Relaxed point defects in Cu2Ta4O11 (C2/c)

Each is one defect in a periodic cell, named by the atoms that it adds and removes. Nearby atoms may have rearranged, and its site needn't be the most stable one. Unless it was free, the lattice is the bulk crystal's, which may come from another functional.

One interstitial Ta atom (Cu12O66Ta25, charge +4, atomic moments summing to 0.8 μB), loosely relaxed in r2SCAN:
103
Lattice="-5.4088 -9.2907 0.0148 -5.4088 9.2907 0.0148 3.5856 0 -12.4559" pbc="T T T"
Cu -1.835 -9.214 -12.434
Cu -1.831 -0.026 -12.414
Cu -4.306 4.643 -12.39
Cu -1.489 -5.966 -12.302
Ta -1.393 5.781 -11.711
O -0.435 3.817 -11.439
O -0.316 -2.568 -11.279
O -5.857 0.567 -11.288
O -3.032 0.865 -11.306
O -4.761 3.166 -11.271
O -2.877 6.981 -11.322
O -2.922 -5.42 -11.198
O -4.839 -3.159 -11.249
O 0.802 -0.067 -11.175
O -0.925 1.555 -9.814
O -1.514 5.333 -9.726
O -0.96 -4.721 -9.579
O -6.297 -1.636 -9.646
O -2.674 -2.916 -9.463
O -2.697 3.03 -9.354
Ta -0.738 -2.695 -9.301
Ta -4.531 -2.625 -9.313
O -4.075 -0.7 -9.331
O -1.285 -0.705 -9.314
Ta -6.151 0.352 -9.279
Ta 0.624 0.37 -9.297
Ta -2.732 0.779 -9.307
O 1.21 2.301 -9.296
Ta -0.691 3.459 -9.297
Ta -4.616 3.582 -9.333
O -4.073 5.463 -9.31
O -2.738 9.1 -9.264
O -1.584 -7.166 -9.24
Ta -2.715 -5.661 -9.171
Ta -2.753 6.988 -9.173
O -4.503 -4.633 -9.025
O -4.578 1.595 -9.045
O 0.861 -1.571 -8.834
O -0.785 3.161 -7.461
O -0.78 -3.098 -7.432
O -4.892 -2.536 -7.381
O -6.093 -0.065 -7.42
O -2.409 0.933 -7.382
O -4.971 3.694 -7.367
O -2.402 -5.3 -7.297
O 0.399 0.621 -7.313
O -2.26 6.857 -7.348
Cu -3.594 -9.249 -6.214
Cu -3.585 -6.15 -6.151
Cu -3.519 -3.066 -6.22
Ta -6.202 -1.527 -6.163
Cu -3.492 -0.026 -6.186
Ta -0.899 1.624 -6.18
Cu -3.59 3.181 -6.225
Ta -6.222 4.713 -6.161
Cu -3.394 6.009 -6.115
O -4.841 -6.98 -5.068
O -2.155 -3.597 -5.052
O -4.732 -0.864 -5.054
O -7.596 -0.577 -5.147
O -2.244 2.631 -5.059
O -6.454 -3.115 -5.016
O -1.158 0.086 -5.026
O -6.449 3.158 -5.014
O -4.757 5.39 -4.998
O -8.113 1.617 -3.542
O -2.676 -1.491 -3.372
O -2.702 4.727 -3.292
Ta -6.365 -3.528 -3.169
Ta -1.078 -0.285 -3.151
Ta -6.488 2.728 -3.152
O -3.254 7.15 -3.151
O -4.516 -9.122 -3.133
Ta -4.48 -6.851 -3.071
O -3.051 -5.369 -3.09
O -5.669 -5.291 -3.111
Ta -2.438 -3.461 -3.078
O -0.469 -2.227 -3.072
Ta -4.515 -0.719 -3.07
Ta -7.909 -0.329 -3.137
O -5.92 0.755 -3.117
O -3.139 0.768 -3.084
Ta -2.658 2.686 -3.107
O -4.527 2.977 -3.071
Ta -4.471 5.692 -3.052
O -4.433 -2.965 -3.049
O -6.322 -1.54 -2.773
O -0.921 1.678 -2.766
O -6.208 4.703 -2.727
O -7.962 -0.013 -1.222
O -2.503 3.088 -1.183
O -4.161 -7.015 -1.139
O -6.685 -3.615 -1.097
O -2.413 -3.141 -1.103
O -4.189 -0.858 -1.085
O -1.369 -0.505 -1.114
O -6.822 2.499 -1.138
O -4.217 5.502 -1.023
Ta -7.766 -4.771 0
Cu -5.229 -3.193 0.002
Ta -2.666 -1.445 -0.009
Ta -8.099 1.422 -0.016
Cu -5.54 3.261 -0.01

O in place of one Cu atom (Cu11O67Ta24, charge -1), loosely relaxed in r2SCAN:
102
Lattice="-5.4088 -9.2907 0.0148 -5.4088 9.2907 0.0148 3.5856 0 -12.4559" pbc="T T T"
Ta -4.156 -4.669 -12.361
Ta 1.004 -1.586 -12.415
Cu -1.653 6.149 -12.361
O -2.255 -4.352 -11.989
O -0.427 -2.547 -11.354
O -5.855 0.499 -11.347
O -3.046 0.859 -11.332
O -0.399 3.678 -11.321
O -2.99 6.945 -11.295
O -4.719 -3.167 -11.207
O 0.733 -0.069 -11.223
O -4.787 3.05 -11.224
O -3.275 -5.864 -11.061
O -0.874 1.51 -9.717
O -1.04 -4.768 -9.596
O -6.306 -1.72 -9.64
Ta -4.581 -2.755 -9.354
O -4.117 -0.783 -9.39
O -1.309 -0.795 -9.366
Ta -6.091 0.251 -9.351
Ta -2.7 0.696 -9.4
O -2.765 2.944 -9.384
Ta -4.772 3.431 -9.356
Ta -0.83 3.515 -9.39
O -4.168 5.34 -9.373
O -2.708 9.044 -9.355
O -2.697 -2.963 -9.344
Ta -0.759 -2.789 -9.341
Ta 0.67 0.263 -9.328
O -6.73 2.152 -9.271
O -1.545 5.277 -9.308
Ta -2.737 6.835 -9.273
Ta -2.76 -5.818 -9.218
O -3.966 -7.265 -9.004
O -4.521 -4.748 -8.972
O -4.517 1.464 -8.987
O 0.866 -1.675 -8.93
O -6.125 -0.05 -7.451
O -0.762 3.033 -7.485
O -0.759 -3.138 -7.45
O -4.97 -2.545 -7.352
O -2.42 0.824 -7.406
O -2.415 -5.372 -7.288
O 0.321 0.425 -7.296
O -5.013 3.619 -7.329
O -2.395 7.001 -7.342
Ta -0.936 1.569 -6.269
Cu -3.609 -6.227 -6.16
Cu -3.582 -3.078 -6.233
Ta -6.283 -1.509 -6.219
Cu -3.57 -0.032 -6.219
Cu 1.763 -0.04 -6.221
Cu -3.645 3.056 -6.203
Ta -6.268 4.678 -6.183
Cu -3.582 6.176 -6.158
O -4.856 -7.063 -5.077
O -2.211 -3.609 -5.083
O -6.495 -3.093 -5.077
O -4.8 -0.813 -5.053
O -7.61 -0.518 -5.119
O -2.251 2.546 -5.078
O -1.189 0.025 -5.013
O -6.47 3.148 -4.963
O -4.824 5.374 -5.026
O -8.116 1.61 -3.486
O -2.709 4.722 -3.478
O -2.737 -1.479 -3.42
Ta -6.445 -3.487 -3.226
Ta -1.078 -0.353 -3.177
O -3.234 7.083 -3.17
O -4.529 -9.196 -3.134
Ta -4.515 -6.85 -3.097
O -3.13 -5.372 -3.104
O -5.821 -5.348 -3.129
Ta -2.525 -3.464 -3.085
O -4.498 -3.063 -3.117
O -0.474 -2.256 -3.079
Ta -4.521 -0.632 -3.087
Ta -7.971 -0.357 -3.081
O -5.836 0.863 -3.056
Ta -6.489 2.744 -3.106
Ta -2.571 2.744 -3.073
O -3.201 0.84 -3.004
O -4.508 3.178 -3.043
Ta -4.488 5.568 -2.988
O -6.314 -1.478 -2.918
O -0.92 1.614 -2.794
O -6.296 4.716 -2.708
O -6.858 -3.34 -1.266
O -4.191 -7.088 -1.208
O -2.524 -3.072 -1.207
O -7.889 0.029 -1.227
O -2.399 3.214 -1.238
O -4.354 -1.069 -1.088
O -1.446 -0.504 -1.14
O -6.8 2.596 -1.077
O -4.064 5.35 -1.116
Cu -5.323 -2.823 -0.29
Cu -5.48 -0.039 -0.018
Cu -0.02 -0.007 -0.042
Ta -8.201 1.61 -0.038
Cu -5.388 3.222 0.001

O in place of one Cu atom (Cu11O67Ta24, charge -3), loosely relaxed in r2SCAN:
102
Lattice="-5.4088 -9.2907 0.0148 -5.4088 9.2907 0.0148 3.5856 0 -12.4559" pbc="T T T"
Ta -4.613 1.507 -12.385
Cu -1.818 3.052 -12.408
Cu -1.967 -0.127 -12.335
O -3.073 -5.309 -11.308
O -4.903 -3.036 -11.278
O -0.272 -2.568 -11.326
O -0.43 3.629 -11.302
O 0.738 -0.011 -11.25
O -5.748 0.54 -11.191
O -3.029 0.906 -11.23
O -4.693 3.071 -11.184
O -3.017 7.07 -11.176
O -0.915 -4.716 -9.708
O -0.905 1.483 -9.653
O -6.323 -1.594 -9.575
Ta -2.718 -5.53 -9.364
O -2.715 -3.169 -9.439
Ta -4.664 -2.708 -9.378
Ta -0.713 -2.725 -9.422
O -1.349 -0.836 -9.37
Ta 0.743 0.352 -9.389
O 1.347 2.278 -9.35
O -4.007 -0.848 -9.329
O -8.126 -0.009 -9.263
Ta -6.178 0.384 -9.274
Ta -2.708 0.655 -9.297
O -6.778 2.282 -9.308
O -2.707 2.988 -9.256
Ta -4.678 3.449 -9.326
O -4.059 5.326 -9.268
O -1.396 5.324 -9.278
Ta -2.706 6.809 -9.315
Ta -0.734 3.444 -9.22
O -4.511 -4.676 -9.011
O 0.903 -1.616 -8.962
O -4.506 1.48 -8.909
O -0.765 -3.172 -7.5
O -2.437 -5.352 -7.393
O -4.986 -2.541 -7.364
O -6.082 -0.01 -7.382
O -0.638 3.008 -7.412
O 0.423 0.482 -7.349
O -2.379 0.743 -7.311
O -5.032 3.598 -7.317
O -2.372 7.096 -7.317
Cu -3.663 -6.165 -6.243
Ta -0.913 -4.633 -6.237
Cu -3.618 -3.09 -6.239
Cu -3.583 3.11 -6.242
Cu -3.616 6.269 -6.214
Cu -3.609 9.193 -6.204
Ta -6.217 -1.502 -6.133
Cu -3.591 -0.021 -6.092
Ta -0.869 1.378 -6.124
O -2.146 2.604 -5.174
O -2.266 -3.68 -5.104
O -4.833 5.378 -5.119
O -4.793 -7.045 -5.042
O -6.432 -3.08 -4.995
O -7.611 -0.544 -5.044
O -6.502 3.139 -4.967
O -4.835 -0.794 -4.921
O -1.007 0.027 -4.854
O -2.705 4.724 -3.571
O -2.732 -1.525 -3.549
O -3.48 1.113 -3.516
O -8.115 1.568 -3.438
Ta -2.551 2.772 -3.176
O -5.736 7.03 -3.204
Ta -4.553 -6.965 -3.072
O -5.933 -5.457 -3.09
O -3.126 -5.479 -3.076
Ta -6.488 -3.47 -3.112
Ta -2.647 -3.492 -3.102
O -4.532 -3.317 -3.063
O -8.479 -2.271 -3.053
Ta -6.555 2.781 -3.07
O -4.548 3.338 -3.078
Ta -4.514 5.506 -3.101
O -4.477 -9.135 -2.995
Ta -7.83 -0.379 -3.012
Ta -4.347 -0.458 -2.863
O -5.923 0.846 -2.917
O -6.184 -1.5 -2.805
Ta -0.996 -0.499 -2.808
O -0.994 1.548 -2.741
O -6.361 4.754 -2.748
O -2.611 -0.126 -1.632
O -2.511 -3.008 -1.256
O -2.596 3.154 -1.261
O -4.183 5.415 -1.18
O -4.233 -7.027 -1.083
O -6.789 -3.661 -1.089
O -7.907 -0.005 -1.126
O -6.83 2.576 -1.055
O -4.509 -1.172 -0.954
O -0.602 -1.037 -0.904
Cu -5.305 -3.026 -0.057
Ta -2.481 -1.449 -0.094
Cu -5.37 -6.025 0.003
Ta -2.791 4.623 -0.039
Cu -4.678 7.093 -0.03

O in place of one Cu atom (Cu11O67Ta24, charge -2, atomic moments summing to 1 μB), loosely relaxed in r2SCAN:
102
Lattice="-5.4088 -9.2907 0.0148 -5.4088 9.2907 0.0148 3.5856 0 -12.4559" pbc="T T T"
Ta -4.618 1.508 -12.384
Cu -1.819 3.053 -12.406
Cu -1.159 7.088 -12.367
Cu -1.953 -0.119 -12.341
O -3.058 -5.258 -11.322
O -4.983 -3.016 -11.291
O -0.25 -2.58 -11.325
O 0.755 -0.028 -11.251
O -0.426 3.632 -11.308
O -5.751 0.524 -11.195
O -3.025 0.906 -11.241
O -4.699 3.065 -11.185
O -2.941 7.06 -11.19
O -0.912 -4.71 -9.709
O -0.897 1.482 -9.662
O -6.328 -1.593 -9.561
O -2.714 -3.157 -9.479
Ta -2.714 -5.521 -9.359
Ta -4.66 -2.695 -9.365
Ta -0.708 -2.723 -9.398
O -1.34 -0.836 -9.378
Ta 0.752 0.357 -9.395
O 1.347 2.294 -9.37
O -3.999 -0.847 -9.344
O -8.122 0.018 -9.258
Ta -6.183 0.392 -9.272
Ta -2.702 0.659 -9.303
O -6.772 2.292 -9.317
O -2.704 2.98 -9.264
Ta -4.679 3.443 -9.325
O -4.057 5.324 -9.268
O -1.407 5.313 -9.264
Ta -2.702 6.788 -9.272
Ta -0.727 3.438 -9.22
O -4.512 -4.664 -9.029
O 0.917 -1.616 -8.973
O -4.504 1.477 -8.913
O -0.769 -3.168 -7.5
O -2.444 -5.342 -7.4
O -4.982 -2.533 -7.373
O -6.074 -0.007 -7.382
O 0.428 0.477 -7.352
O -0.633 3.001 -7.411
O -2.374 0.738 -7.317
O -5.042 3.596 -7.32
O -2.37 7.099 -7.314
Cu -3.667 -6.161 -6.243
Ta -0.916 -4.642 -6.227
Cu -3.62 -3.095 -6.247
Cu -3.604 3.082 -6.244
Cu -3.614 6.272 -6.209
Cu -3.606 9.194 -6.204
Ta -6.207 -1.484 -6.126
Cu -3.581 -0.029 -6.095
Ta -0.864 1.374 -6.136
O -2.162 2.588 -5.176
O -2.274 -3.684 -5.103
O -4.835 5.376 -5.121
O -4.798 -7.049 -5.041
O -6.429 -3.076 -5.004
O -7.602 -0.539 -5.048
O -6.505 3.14 -4.962
O -4.824 -0.788 -4.912
O -1.02 0.026 -4.85
O -2.715 4.728 -3.579
O -2.735 -1.533 -3.543
O -3.475 1.1 -3.482
O -8.118 1.569 -3.43
Ta -2.549 2.771 -3.193
O -5.72 7.042 -3.219
Ta -4.56 -6.97 -3.075
O -5.948 -5.461 -3.093
O -3.131 -5.484 -3.068
Ta -6.497 -3.47 -3.13
Ta -2.663 -3.509 -3.103
O -4.543 -3.32 -3.058
O -8.474 -2.271 -3.061
Ta -6.556 2.78 -3.061
O -4.547 3.342 -3.072
Ta -4.518 5.51 -3.11
O -4.483 -9.135 -2.993
Ta -7.832 -0.376 -3.012
Ta -4.356 -0.47 -2.869
O -5.923 0.844 -2.912
O -6.185 -1.499 -2.804
Ta -1.006 -0.499 -2.837
O -1.002 1.543 -2.729
O -6.36 4.76 -2.746
O -2.594 -0.159 -1.609
O -2.52 -3.025 -1.254
O -2.607 3.173 -1.268
O -4.184 5.475 -1.167
O -4.241 -7.031 -1.079
O -6.78 -3.64 -1.086
O -7.912 -0.013 -1.124
O -6.832 2.573 -1.053
O -4.512 -1.202 -0.939
O -0.582 -1.084 -0.9
Cu -5.282 -2.952 -0.101
Ta -2.463 -1.471 -0.086
Cu -5.381 -6.028 0.001
Ta -2.786 4.612 -0.044

O in place of one Ta atom (Cu12O67Ta23, charge -3), loosely relaxed in r2SCAN:
102
Lattice="-5.4088 -9.2907 0.0148 -5.4088 9.2907 0.0148 3.5856 0 -12.4559" pbc="T T T"
Cu -1.652 -6.193 -12.38
Ta 0.893 -1.636 -12.423
Cu 3.557 0.043 -12.444
Cu -1.797 6.141 -12.438
Ta -4.435 -4.695 -12.339
O -2.932 -5.275 -11.503
O -4.74 -3.073 -11.281
O -0.506 -2.532 -11.349
O 0.717 -0.072 -11.262
O -5.833 0.572 -11.343
O -3.001 0.834 -11.319
O -0.444 3.637 -11.328
O -3.041 6.937 -11.299
O -4.648 3.107 -11.242
O -6.332 -1.632 -9.754
O -0.77 -4.632 -9.655
O -0.828 1.528 -9.684
O -1.655 -7.21 -9.552
Ta -4.722 -2.81 -9.388
O -2.804 -2.813 -9.363
O -1.326 -0.703 -9.36
Ta 0.615 0.175 -9.374
O 1.374 2.081 -9.448
Ta -4.618 3.579 -9.357
Ta -0.963 -2.776 -9.324
O -4.181 -0.691 -9.321
Ta -6.141 0.279 -9.298
Ta -2.743 0.787 -9.348
O -2.661 2.887 -9.31
Ta -0.554 3.51 -9.284
O -1.247 5.387 -9.313
Ta -2.69 6.846 -9.289
O -2.767 9.017 -9.264
O -3.701 5.218 -9.237
O 0.824 -1.794 -9.086
O -4.422 -4.715 -9.05
O -4.635 1.59 -9.029
O -2.797 -6.976 -8.694
O -0.77 -3.016 -7.437
O -4.997 -2.533 -7.352
O -6.165 -0.02 -7.42
O -2.442 0.816 -7.367
O -0.658 3.033 -7.421
O 0.375 0.461 -7.337
O -5.027 3.673 -7.349
O -2.384 7.008 -7.337
O -2.584 -5.066 -7.002
Ta -0.961 -4.588 -6.298
Cu -3.586 -3.215 -6.29
Cu -3.822 -6.065 -6.156
Ta -6.257 -1.565 -6.19
Cu -3.631 -0.008 -6.207
Ta -0.943 1.497 -6.23
Cu -3.632 3.162 -6.219
Cu -3.635 6.237 -6.185
Cu -3.621 9.233 -6.224
O -7.607 -0.518 -5.093
O -2.247 2.556 -5.131
O -4.893 -7.089 -5.043
O -2.161 -3.477 -5.009
O -6.492 -3.053 -4.998
O -4.816 -0.811 -5.032
O -1.131 0.022 -4.972
O -6.444 3.174 -4.995
O -4.849 5.428 -5.041
O -8.116 1.638 -3.488
O -2.712 4.74 -3.503
O -2.725 -1.446 -3.38
Ta -6.482 2.796 -3.166
O -4.494 -9.148 -3.092
Ta -4.525 -6.856 -3.111
O -5.888 -5.372 -3.117
O -3.182 -5.363 -3.136
Ta -2.609 -3.464 -3.131
Ta -6.494 -3.441 -3.093
O -4.537 -3.076 -3.104
O -8.544 -2.221 -3.111
Ta -4.501 -0.56 -3.062
Ta -1.044 -0.374 -3.087
Ta -7.93 -0.335 -3.089
O -5.863 0.887 -3.104
O -3.217 0.913 -3.102
Ta -2.542 2.782 -3.081
O -4.517 3.234 -3.117
Ta -4.508 5.571 -3.08
O -5.765 7.116 -3.045
O -6.282 -1.449 -2.772
O -6.334 4.76 -2.76
O -0.916 1.611 -2.736
O -2.579 3.146 -1.25
O -4.148 -7.037 -1.171
O -6.85 -3.582 -1.171
O -2.531 -3.076 -1.224
O -7.882 0.066 -1.219
O -4.193 5.363 -1.172
O -4.181 -0.831 -1.143
O -1.408 -0.529 -1.1
O -6.8 2.605 -1.128
Cu -5.474 -3.135 0.015
Cu -5.371 0.005 0.004
Ta -8.084 1.58 0.017
Cu -5.424 3.176 -0.013

O in place of one Ta atom (Cu12O67Ta23, charge -5), loosely relaxed in r2SCAN:
102
Lattice="-5.4088 -9.2907 0.0148 -5.4088 9.2907 0.0148 3.5856 0 -12.4559" pbc="T T T"
Ta -4.449 -4.639 -12.416
Cu -1.877 6.101 -12.434
Cu -1.769 3.032 -12.246
Cu -1.241 -5.854 -12.106
O -2.948 -5.324 -11.274
O -0.452 -2.532 -11.311
O -6.83 0.192 -11.328
O -5.349 0.419 -11.258
O -2.671 0.767 -11.262
O -4.867 3.404 -11.283
O -0.308 3.612 -11.251
O -3.062 7.035 -11.319
O -4.661 -3.137 -11.201
O 0.728 -0.028 -11.206
O -6.273 -1.685 -9.62
O -0.958 -4.695 -9.522
Ta -6.115 0.349 -9.468
Ta -2.658 0.712 -9.472
O -0.806 1.557 -9.549
Ta -4.697 3.432 -9.503
O -6.705 2.253 -9.38
O -2.707 2.997 -9.423
Ta -2.713 6.88 -9.354
O -3.885 -7.131 -9.299
Ta -2.714 -5.612 -9.311
O -2.657 -3.066 -9.337
Ta -4.545 -2.669 -9.316
O -3.97 -0.831 -9.29
O -1.233 -0.786 -9.28
Ta 0.74 0.323 -9.307
Ta -0.785 3.532 -9.267
O -1.51 5.301 -9.341
O -4.127 5.417 -9.324
Ta -0.686 -2.739 -9.219
O -2.721 9.083 -9.204
O -4.487 -4.705 -8.999
O -4.473 1.49 -9.024
O 0.923 -1.621 -8.87
O -6.08 -0.072 -7.488
O -0.77 -3.087 -7.368
O -4.968 -2.597 -7.358
O -0.712 3.12 -7.404
O -2.365 6.962 -7.364
O -2.423 -5.388 -7.347
O 0.45 0.57 -7.305
O -2.351 0.85 -7.347
O -5.017 3.65 -7.34
Ta -6.328 -1.477 -6.261
Cu -3.574 -0.037 -6.278
Cu -3.632 3.076 -6.262
Cu -3.645 -6.173 -6.181
Cu -3.623 -3.139 -6.209
Cu -8.977 0.051 -6.167
Ta -0.926 1.543 -6.213
Ta -6.281 4.555 -6.179
Cu -3.589 6.163 -6.22
O -4.839 -7.04 -5.062
O -2.256 -3.649 -5.066
O -6.444 -3.111 -5.072
O -4.775 -0.839 -5.107
O -7.58 -0.538 -5.113
O -2.262 2.562 -5.124
O -4.835 5.413 -5.063
O -1.087 -0.011 -5.024
O -6.48 3.151 -4.972
O -2.734 -1.477 -3.454
O -2.718 4.715 -3.55
O -8.13 1.6 -3.36
O -5.932 -5.393 -3.158
Ta -6.491 -3.469 -3.224
Ta -1.025 -0.423 -3.151
Ta -2.62 -3.473 -3.096
O -4.517 -3.233 -3.105
O -8.517 -2.309 -3.118
Ta -4.512 -0.53 -3.147
O -5.894 0.852 -3.143
O -3.298 0.952 -3.12
Ta -2.544 2.781 -3.105
O -4.514 3.293 -3.102
Ta -4.498 5.513 -3.088
O -5.748 7.075 -3.069
O -4.5 -9.203 -3.038
Ta -4.523 -6.873 -3.013
O -3.115 -5.414 -2.996
Ta -7.919 -0.366 -2.958
O -6.223 -1.524 -2.934
O -0.984 1.572 -2.937
Ta -6.551 2.768 -2.934
O -6.329 4.785 -2.796
O -4.588 -6.988 -1.18
O -2.501 -3.018 -1.224
O -4.265 -0.854 -1.189
O -1.544 -0.456 -1.202
O -7.7 -0.282 -1.196
O -2.48 3.14 -1.219
O -6.785 -3.627 -1.142
O -6.502 2.657 -1.125
O -4.166 5.359 -1.115
Cu -5.71 -8.418 -0.504
Cu -5.93 -0.257 -0.345
Cu -5.42 -3.06 0.004
Ta -2.766 -1.5 -0.009

O in place of one Ta atom (Cu12O67Ta23, charge -4, atomic moments summing to 1 μB), loosely relaxed in r2SCAN:
102
Lattice="-5.4088 -9.2907 0.0148 -5.4088 9.2907 0.0148 3.5856 0 -12.4559" pbc="T T T"
Ta -4.448 -4.631 -12.422
Cu -1.88 6.107 -12.439
Cu -1.761 3.046 -12.248
Cu -1.174 -5.751 -12.083
O -6.822 0.175 -11.429
O -2.944 -5.322 -11.283
O -0.461 -2.524 -11.311
O -5.376 0.409 -11.292
O -4.824 3.43 -11.283
O -3.079 7.023 -11.322
O -4.659 -3.133 -11.207
O 0.719 -0.026 -11.216
O -2.692 0.749 -11.249
O -0.307 3.62 -11.246
O -6.287 -1.677 -9.655
O -0.963 -4.698 -9.527
Ta -6.142 0.352 -9.488
Ta -2.669 0.717 -9.454
O -0.819 1.558 -9.548
Ta -4.693 3.438 -9.493
O -6.729 2.247 -9.437
O -2.711 2.992 -9.39
Ta -2.721 6.876 -9.359
O -3.908 -7.117 -9.304
Ta -2.727 -5.606 -9.307
O -2.665 -3.064 -9.334
Ta -4.555 -2.659 -9.323
O -3.984 -0.824 -9.294
O -1.242 -0.781 -9.269
Ta 0.729 0.326 -9.318
Ta -0.782 3.535 -9.277
O -1.512 5.302 -9.341
O -4.129 5.415 -9.309
Ta -0.698 -2.738 -9.209
O -2.729 9.096 -9.234
O -4.492 -4.695 -8.997
O -4.495 1.489 -9.037
O 0.916 -1.617 -8.88
O -6.092 -0.07 -7.519
O -0.774 -3.098 -7.364
O -4.975 -2.589 -7.362
O -0.694 3.126 -7.398
O -2.376 6.975 -7.37
O -2.422 -5.419 -7.346
O 0.467 0.577 -7.302
O -2.347 0.85 -7.333
O -5.015 3.633 -7.336
Ta -6.333 -1.474 -6.275
Cu -3.575 -0.039 -6.278
Cu -3.619 -6.224 -6.156
Cu -3.629 -3.143 -6.215
Cu -8.952 0.064 -6.166
Ta -0.908 1.566 -6.233
Cu -3.628 3.055 -6.249
Ta -6.28 4.54 -6.177
Cu -3.598 6.164 -6.226
O -2.267 -3.665 -5.068
O -6.451 -3.101 -5.078
O -4.778 -0.84 -5.113
O -7.566 -0.529 -5.101
O -2.241 2.552 -5.109
O -4.834 5.398 -5.065
O -4.836 -7.056 -5.018
O -1.061 -0.001 -5.014
O -6.481 3.142 -4.963
O -2.715 4.711 -3.549
O -2.74 -1.488 -3.447
O -8.131 1.587 -3.343
O -5.941 -5.42 -3.156
Ta -6.486 -3.477 -3.233
Ta -4.513 -0.521 -3.162
Ta -1.035 -0.445 -3.177
Ta -2.628 -3.492 -3.102
O -4.521 -3.27 -3.122
O -8.519 -2.309 -3.12
O -5.887 0.85 -3.139
O -3.283 0.946 -3.141
Ta -2.54 2.777 -3.099
O -4.507 3.29 -3.093
Ta -4.495 5.505 -3.09
O -5.742 7.073 -3.091
O -4.506 -9.196 -2.967
Ta -4.521 -6.89 -2.994
O -3.114 -5.435 -2.982
Ta -7.92 -0.382 -2.959
O -6.213 -1.533 -2.929
Ta -6.549 2.763 -2.927
O -0.976 1.546 -2.832
O -6.329 4.78 -2.79
O -2.519 -3.018 -1.231
O -4.272 -0.836 -1.19
O -1.506 -0.462 -1.17
O -7.673 -0.281 -1.196
O -2.482 3.136 -1.21
O -4.576 -6.922 -1.125
O -6.778 -3.632 -1.148
O -6.489 2.64 -1.118
O -4.166 5.362 -1.116
Cu -5.713 -8.337 -0.554
Cu -5.94 -0.219 -0.343
Cu -5.415 -3.066 -0.001
Ta -2.767 -1.508 -0.012

Cu in place of one O atom (Cu13O65Ta24, charge +1), loosely relaxed in r2SCAN:
102
Lattice="-5.4088 -9.2907 0.0148 -5.4088 9.2907 0.0148 3.5856 0 -12.4559" pbc="T T T"
Cu -1.802 -3.142 -12.424
Ta 0.896 -1.57 -12.433
Ta -4.621 1.601 -12.405
Cu -1.82 3.085 -12.393
Ta 0.873 4.626 -12.414
Cu -1.787 6.215 -12.408
Cu -1.805 9.241 -12.419
O -3.042 -5.362 -11.259
O -0.413 -2.591 -11.312
O -5.854 0.541 -11.277
O -3.045 0.864 -11.317
O -0.424 3.626 -11.287
O -3.025 7.014 -11.262
O -4.73 -3.117 -11.222
O 0.71 -0.056 -11.218
O -4.734 3.081 -11.181
O -0.926 -4.722 -9.65
O -0.923 1.48 -9.679
O -6.331 -1.611 -9.634
Ta -4.676 -2.736 -9.365
O -1.384 -0.848 -9.362
Ta 0.719 0.354 -9.35
Ta -2.731 0.633 -9.392
Ta -2.719 -5.569 -9.297
O -2.723 -3.17 -9.329
Ta -0.768 -2.735 -9.314
O -4.057 -0.846 -9.34
O -6.816 2.236 -9.267
O 1.343 2.242 -9.296
O -2.717 3.019 -9.307
Ta -4.672 3.47 -9.298
Ta -0.758 3.455 -9.271
O -4.053 5.346 -9.278
O -1.384 5.351 -9.296
Ta -2.718 6.837 -9.293
O -2.726 9.191 -9.28
Ta -6.171 0.361 -9.248
O -4.521 -4.712 -8.968
O 0.88 -1.629 -8.963
O -4.516 1.482 -8.982
O -0.762 -3.143 -7.427
O -6.085 -0.025 -7.383
O -2.438 0.796 -7.394
O -0.702 3.028 -7.409
O -2.452 -5.337 -7.33
O -4.988 -2.566 -7.331
O 0.345 0.482 -7.341
O -5.05 3.615 -7.306
O -2.389 7.048 -7.327
Cu -3.783 -6.14 -6.292
Cu -3.672 9.163 -6.261
Ta -0.916 -4.613 -6.194
Cu -3.619 -3.121 -6.206
Ta -6.253 -1.59 -6.191
Cu -3.68 0.042 -6.23
Ta -1.008 1.477 -6.234
Cu -3.677 3.039 -6.184
Cu -3.624 6.236 -6.187
O -4.896 -7.016 -5.073
O -7.628 -0.494 -5.104
O -2.267 2.511 -5.095
O -4.843 5.38 -5.062
O -2.256 -3.636 -5.045
O -6.46 -3.046 -4.97
O -4.819 -0.782 -5.001
O -1.088 -0.01 -4.971
O -6.523 3.094 -4.975
Cu -7.824 1.57 -4.902
O -2.705 4.714 -3.53
O -2.708 -1.479 -3.346
O -4.388 -9.043 -3.105
Ta -4.514 -6.941 -3.143
O -5.943 -5.453 -3.082
O -3.051 -5.538 -3.061
Ta -6.515 -3.458 -3.08
Ta -2.686 -3.509 -3.062
O -4.545 -3.329 -3.09
O -8.418 -2.274 -3.073
Ta -4.475 -0.481 -3.062
Ta -0.954 -0.438 -3.111
O -3.356 1.013 -3.093
Ta -2.492 2.786 -3.067
O -4.545 3.304 -3.058
Ta -4.465 5.542 -3.077
O -5.564 7.162 -3.104
Ta -7.828 -0.326 -3.003
O -6.028 0.865 -3.026
Ta -6.525 2.847 -3
O -0.943 1.536 -2.762
O -6.328 4.848 -2.771
O -6.18 -1.494 -2.735
O -2.55 -3.085 -1.204
O -7.929 0.073 -1.171
O -2.538 3.134 -1.194
O -4.231 -7.002 -1.139
O -6.787 -3.661 -1.085
O -4.163 -0.792 -1.121
O -1.355 -0.582 -1.121
O -6.825 2.615 -1.051
O -4.174 5.393 -1.126
Cu -5.422 -6.147 0.012
Cu -5.394 0.044 0.006
